Relaxed crystal structures

Ti2Fe4AlSb (P4/mmm), relaxed in r2SCAN:
{"group": "P4/mmm", "cell": {"a": 4.152, "c": 5.863}, "sites": [["Al", "1a", 0, 0, 0], ["Sb", "1d", 0.5, 0.5, 0.5], ["Ti", "1c", 0.5, 0.5, 0], ["Ti", "1b", 0, 0, 0.5], ["Fe", "4i", 0, 0.5, 0.2441]]}

Ta3Fe4AlSb2 (Imm2), relaxed in r2SCAN:
{"group": "Imm2", "cell": {"a": 4.152, "b": 12.591, "c": 5.91}, "sites": [["Al", "2a", 0, 0, 0], ["Sb", "4d", 0, 0.3266, -0.0163], ["Ta", "2a", 0, 0, 0.4777], ["Ta", "4d", 0, 0.3369, 0.4956], ["Fe", "2b", 0, 0.5, 0.7392], ["Fe", "2b", 0, 0.5, 0.2534], ["Fe", "4d", 0, 0.1585, 0.7385]]}

Ti2Os4AlSb (P4/mmm), relaxed in r2SCAN:
{"group": "P4/mmm", "cell": {"a": 4.373, "c": 6.176}, "sites": [["Al", "1a", 0, 0, 0], ["Sb", "1d", 0.5, 0.5, 0.5], ["Ti", "1c", 0.5, 0.5, 0], ["Ti", "1b", 0, 0, 0.5], ["Os", "4i", 0, 0.5, 0.2435]]}

Hf2Os4AlSb (P4/mmm), relaxed in r2SCAN:
{"group": "P4/mmm", "cell": {"a": 4.495, "c": 6.342}, "sites": [["Al", "1a", 0, 0, 0], ["Sb", "1d", 0.5, 0.5, 0.5], ["Hf", "1c", 0.5, 0.5, 0], ["Hf", "1b", 0, 0, 0.5], ["Os", "4i", 0, 0.5, 0.2452]]}

LiAl2TaO6 (R3), relaxed in r2SCAN:
{"group": "R3", "cell": {"a": 4.916, "c": 13.608}, "sites": [["Al", "3a", 0, 0, 0.36], ["Al", "3a", 0, 0, 0.665], ["Ta", "3a", 0, 0, 0.1611], ["Li", "3a", 0, 0, 0.8922], ["O", "9b", 0.2786, -0.0354, 0.2661], ["O", "9b", 0.6811, 0.0023, 0.7562]]}

Ti2Fe2Os2AlSb (P-4m2), relaxed in r2SCAN:
{"group": "P-4m2", "cell": {"a": 4.283, "c": 6.048}, "sites": [["Al", "1a", 0, 0, 0], ["Sb", "1c", 0.5, 0.5, 0.5], ["Ti", "1b", 0.5, 0.5, 0], ["Ti", "1d", 0, 0, 0.5], ["Fe", "2g", 0, 0.5, 0.2437], ["Os", "2g", 0, 0.5, 0.7566]]}

Ti2Fe4AlSb (P4/mmm), relaxed in BEEF-vdW:
{"group": "P4/mmm", "cell": {"a": 4.191, "c": 5.92}, "sites": [["Al", "1a", 0, 0, 0], ["Sb", "1d", 0.5, 0.5, 0.5], ["Ti", "1c", 0.5, 0.5, 0], ["Ti", "1b", 0, 0, 0.5], ["Fe", "4i", 0, 0.5, 0.2434]]}
